Relaxed structures: MgHfCu4

In MgHfCu4, every Hf atom was replaced by Ti, Nb or Ta. Each began in the structure of MgHfCu4, and the atoms and the lattice relaxed within its symmetry.

MgHfCu4 (F-43m), relaxed in PBEsol (GPAW):
{"group": "F-43m", "cell": {"a": 6.957}, "sites": [["Cu", "16e", 0.1253, 0.1253, 0.6253], ["Hf", "4c", 0.25, 0.25, 0.25], ["Mg", "4a", 0, 0, 0]]}

MgHfCu4 (F-43m), relaxed in optB88-vdW (VASP):
{"group": "F-43m", "cell": {"a": 7.023}, "sites": [["Cu", "16e", 0.1253, 0.1253, 0.6253], ["Hf", "4c", 0.25, 0.25, 0.25], ["Mg", "4a", 0, 0, 0]]}

MgHfCu4 (F-43m), relaxed in MS0 (VASP):
{"group": "F-43m", "cell": {"a": 6.924}, "sites": [["Cu", "16e", 0.1253, 0.1253, 0.6253], ["Hf", "4c", 0.25, 0.25, 0.25], ["Mg", "4a", 0, 0, 0]]}

MgTiCu4 (F-43m), relaxed in PBEsol (GPAW):
{"group": "F-43m", "cell": {"a": 6.862}, "sites": [["Cu", "16e", 0.1249, 0.1249, 0.6249], ["Mg", "4a", 0, 0, 0], ["Ti", "4c", 0.25, 0.25, 0.25]]}

MgTiCu4 (F-43m), relaxed in MS0 (VASP):
{"group": "F-43m", "cell": {"a": 6.834}, "sites": [["Cu", "16e", 0.125, 0.125, 0.625], ["Mg", "4a", 0, 0, 0], ["Ti", "4c", 0.25, 0.25, 0.25]]}

MgNbCu4 (F-43m), relaxed in PBEsol (GPAW):
{"group": "F-43m", "cell": {"a": 6.879}, "sites": [["Cu", "16e", 0.1249, 0.1249, 0.6249], ["Mg", "4a", 0, 0, 0], ["Nb", "4c", 0.25, 0.25, 0.25]]}

MgNbCu4 (F-43m), relaxed in MS0 (VASP):
{"group": "F-43m", "cell": {"a": 6.85}, "sites": [["Cu", "16e", 0.1249, 0.1249, 0.6249], ["Mg", "4a", 0, 0, 0], ["Nb", "4c", 0.25, 0.25, 0.25]]}

MgTaCu4 (F-43m), relaxed in PBEsol (GPAW):
{"group": "F-43m", "cell": {"a": 6.868}, "sites": [["Cu", "16e", 0.1249, 0.1249, 0.6249], ["Mg", "4a", 0, 0, 0], ["Ta", "4c", 0.25, 0.25, 0.25]]}

MgTaCu4 (F-43m), relaxed in optB88-vdW (VASP):
{"group": "F-43m", "cell": {"a": 6.937}, "sites": [["Cu", "16e", 0.1249, 0.1249, 0.6249], ["Mg", "4a", 0, 0, 0], ["Ta", "4c", 0.25, 0.25, 0.25]]}

MgTaCu4 (F-43m), relaxed in MS0 (VASP):
{"group": "F-43m", "cell": {"a": 6.827}, "sites": [["Cu", "16e", 0.1249, 0.1249, 0.6249], ["Mg", "4a", 0, 0, 0], ["Ta", "4c", 0.25, 0.25, 0.25]]}

MgNbCu4 (F-43m), held on the lattice of MgHfCu4, relaxed in r2SCAN (VASP):
{"group": "F-43m", "cell": {"a": 6.969}, "sites": [["Cu", "16e", 0.1248, 0.1248, 0.6248], ["Mg", "4a", 0, 0, 0], ["Nb", "4c", 0.25, 0.25, 0.25]]}

MgNbCu4 (F-43m), held on the lattice of MgHfCu4, relaxed in PBEsol (GPAW):
{"group": "F-43m", "cell": {"a": 6.957}, "sites": [["Cu", "16e", 0.1248, 0.1248, 0.6248], ["Mg", "4a", 0, 0, 0], ["Nb", "4c", 0.25, 0.25, 0.25]]}

MgNbCu4 (F-43m), held on the lattice of MgHfCu4, relaxed in MS0 (VASP):
{"group": "F-43m", "cell": {"a": 6.924}, "sites": [["Cu", "16e", 0.1249, 0.1249, 0.6249], ["Mg", "4a", 0, 0, 0], ["Nb", "4c", 0.25, 0.25, 0.25]]}
